Relaxed structures from a DFT study of C2H2 adsorbed on Si-terminated HfSi(210) (axes b < c < a)

They can include metastable forms and reference structures, such as a clean host or a free molecule. Learned potentials proposed many of the starting structures, and made any amorphous part.

A slab (C2H2Hf24Si24), relaxed in rev-vdW-DF2 with the first 20 atoms held:
52
Lattice="11.48 0 0 -4.7718 9.3161 0 0 0 22.5" pbc="T T F"
Si 0.788 1.233 6
Si 4.815 4.577 6
Si -1.598 5.891 6
Si 2.429 9.235 6
Hf 9.566 1.217 6.156
Hf 3.223 2.393 6.156
Hf 7.18 5.875 6.156
Hf 0.837 7.051 6.156
Hf 6.514 2.595 6.669
Hf 0.172 3.771 6.669
Hf 4.129 7.253 6.669
Hf -2.214 8.428 6.669
Si 4.923 0.411 6.825
Si 8.95 3.754 6.825
Si 2.537 5.069 6.825
Si 6.564 8.412 6.825
Si 2.329 3.303 8.543
Si 7.395 4.618 8.543
Si -0.057 7.961 8.543
Si 5.009 9.276 8.543
Hf 2.303 9.28 8.737
Hf 0.732 1.096 8.762
Hf 4.683 4.613 8.761
Hf -1.638 5.753 8.751
Hf 9.17 2.499 9.228
Hf 1.644 5.995 9.243
Hf 4.016 1.333 9.253
Si 6.435 2.524 9.345
Si 0.079 3.751 9.342
Hf 6.804 7.151 9.296
Si 4.068 7.188 9.361
Si -2.297 8.416 9.355
Hf 2.24 3.343 11.188
Hf 7.413 4.465 11.187
Hf -0.125 8.011 11.185
Si -0.153 2.105 11.255
Si -2.419 6.702 11.279
Si 2.525 8.001 11.261
Hf 5.001 9.153 11.256
Si 4.944 3.342 11.381
Hf 6.731 1.262 11.616
Hf -0.748 4.714 11.637
Hf 1.482 0.003 11.667
Hf 4.398 5.99 11.662
Si 3.952 1.189 12.057
Si 9.06 2.52 12.057
Si 1.633 5.87 12.069
Si 6.838 6.904 12.074
C 5.293 7.685 13.032
C 6.468 8.569 13.03
H 4.781 7.495 13.99
H 6.802 8.993 13.994

A slab (C2H2Hf24Si24), relaxed in rev-vdW-DF2 with the first 20 atoms held:
52
Lattice="11.48 0 0 -4.7718 9.3161 0 0 0 22.5" pbc="T T F"
Si 0.788 1.233 6
Si 4.815 4.577 6
Si -1.598 5.891 6
Si 2.429 9.235 6
Hf 9.566 1.217 6.156
Hf 3.223 2.393 6.156
Hf 7.18 5.875 6.156
Hf 0.837 7.051 6.156
Hf 6.514 2.595 6.669
Hf 0.172 3.771 6.669
Hf 4.129 7.253 6.669
Hf -2.214 8.428 6.669
Si 4.923 0.411 6.825
Si 8.95 3.754 6.825
Si 2.537 5.069 6.825
Si 6.564 8.412 6.825
Si 2.329 3.303 8.543
Si 7.395 4.618 8.543
Si -0.057 7.961 8.543
Si 5.009 9.276 8.543
Hf 0.742 1.103 8.758
Hf 4.683 4.625 8.754
Hf -1.655 5.767 8.764
Hf 2.293 9.288 8.789
Hf 4.019 1.346 9.233
Hf 9.164 2.471 9.249
Hf 1.618 5.973 9.211
Hf 6.806 7.13 9.24
Si -2.307 8.414 9.349
Si 6.437 2.542 9.366
Si 0.058 3.748 9.351
Si 4.051 7.19 9.366
Hf 2.245 3.379 11.177
Hf 7.335 4.553 11.185
Hf -0.167 8.009 11.174
Hf 5.035 9.201 11.225
Si -0.1 2.102 11.31
Si 2.533 8.054 11.278
Si 4.929 3.356 11.351
Si -2.529 6.733 11.36
Hf 1.598 0.089 11.622
Hf -0.77 4.758 11.636
Hf 4.353 5.917 11.632
Hf 6.689 1.259 11.701
Si 9.021 2.601 11.995
Si 3.966 1.221 12.059
Si 1.619 5.909 12.056
Si 6.671 7.194 12.06
C 3.263 9.062 12.832
C 8.736 0.993 13.044
H 3.11 8.422 13.71
H 9.067 1.177 14.074

A slab (C2H2Hf24Si24), relaxed in rev-vdW-DF2 with the first 20 atoms held:
52
Lattice="11.48 0 0 -4.7718 9.3161 0 0 0 22.5" pbc="T T F"
Si 0.788 1.233 6
Si 4.815 4.577 6
Si -1.598 5.891 6
Si 2.429 9.235 6
Hf 9.566 1.217 6.156
Hf 3.223 2.393 6.156
Hf 7.18 5.875 6.156
Hf 0.837 7.051 6.156
Hf 6.514 2.595 6.669
Hf 0.172 3.771 6.669
Hf 4.129 7.253 6.669
Hf -2.214 8.428 6.669
Si 4.923 0.411 6.825
Si 8.95 3.754 6.825
Si 2.537 5.069 6.825
Si 6.564 8.412 6.825
Si 2.329 3.303 8.543
Si 7.395 4.618 8.543
Si -0.057 7.961 8.543
Si 5.009 9.276 8.543
Hf 0.743 1.101 8.765
Hf 4.683 4.592 8.752
Hf -1.65 5.761 8.757
Hf 2.292 9.256 8.802
Hf 4.042 1.323 9.243
Hf 9.182 2.493 9.246
Hf 1.644 5.996 9.241
Si 0.082 3.753 9.345
Hf 6.799 7.143 9.252
Si 4.068 7.17 9.33
Si 6.463 2.522 9.352
Si -2.308 8.409 9.354
Hf 2.226 3.303 11.187
Hf 7.362 4.536 11.189
Hf -0.169 7.948 11.243
Hf 4.976 9.175 11.184
Si -0.173 2.068 11.331
Si 4.953 3.364 11.303
Si -2.561 6.72 11.34
Si 2.56 8.01 11.347
Hf 1.528 0.051 11.622
Hf -0.806 4.726 11.619
Hf 4.322 5.913 11.605
Hf 6.719 1.27 11.693
Si 3.915 1.233 11.964
Si 1.606 5.779 12.022
Si 9.022 2.556 12.072
Si 6.623 7.183 12.078
C 1.417 8.695 12.882
C 5.038 0.209 13.107
H 1.798 8.148 13.752
H 4.691 0.267 14.147

A slab (C2H2Hf24Si24), relaxed in rev-vdW-DF2 with the first 20 atoms held:
52
Lattice="11.48 0 0 -4.7718 9.3161 0 0 0 22.5" pbc="T T F"
Si 0.788 1.233 6
Si 4.815 4.577 6
Si -1.598 5.891 6
Si 2.429 9.235 6
Hf 9.566 1.217 6.156
Hf 3.223 2.393 6.156
Hf 7.18 5.875 6.156
Hf 0.837 7.051 6.156
Hf 6.514 2.595 6.669
Hf 0.172 3.771 6.669
Hf 4.129 7.253 6.669
Hf -2.214 8.428 6.669
Si 4.923 0.411 6.825
Si 8.95 3.754 6.825
Si 2.537 5.069 6.825
Si 6.564 8.412 6.825
Si 2.329 3.303 8.543
Si 7.395 4.618 8.543
Si -0.057 7.961 8.543
Si 5.009 9.276 8.543
Hf 4.679 4.611 8.747
Hf 0.736 1.106 8.755
Hf -1.653 5.76 8.764
Hf 2.302 9.274 8.755
Hf 4.028 1.338 9.247
Hf 1.644 5.995 9.242
Hf 6.793 7.139 9.231
Hf 9.188 2.516 9.301
Si 4.064 7.182 9.347
Si -2.312 8.421 9.341
Si 6.452 2.525 9.354
Si 0.089 3.764 9.354
Hf 2.24 3.331 11.184
Hf -0.145 7.997 11.177
Hf 5.006 9.145 11.178
Si -0.121 2.042 11.277
Hf 7.373 4.529 11.254
Si -2.534 6.775 11.273
Si 2.566 7.972 11.342
Si 4.94 3.316 11.354
Hf 1.586 0.07 11.63
Hf 6.697 1.22 11.61
Hf 4.35 5.897 11.618
Hf -0.83 4.735 11.666
Si 6.638 7.218 12.038
Si 3.975 1.181 12.066
Si 9.073 2.333 12.133
Si 1.598 5.84 12.056
C 8.604 4.742 13.177
C 9.479 3.677 13.418
H 8.533 5.542 13.933
H -1.416 3.513 14.336
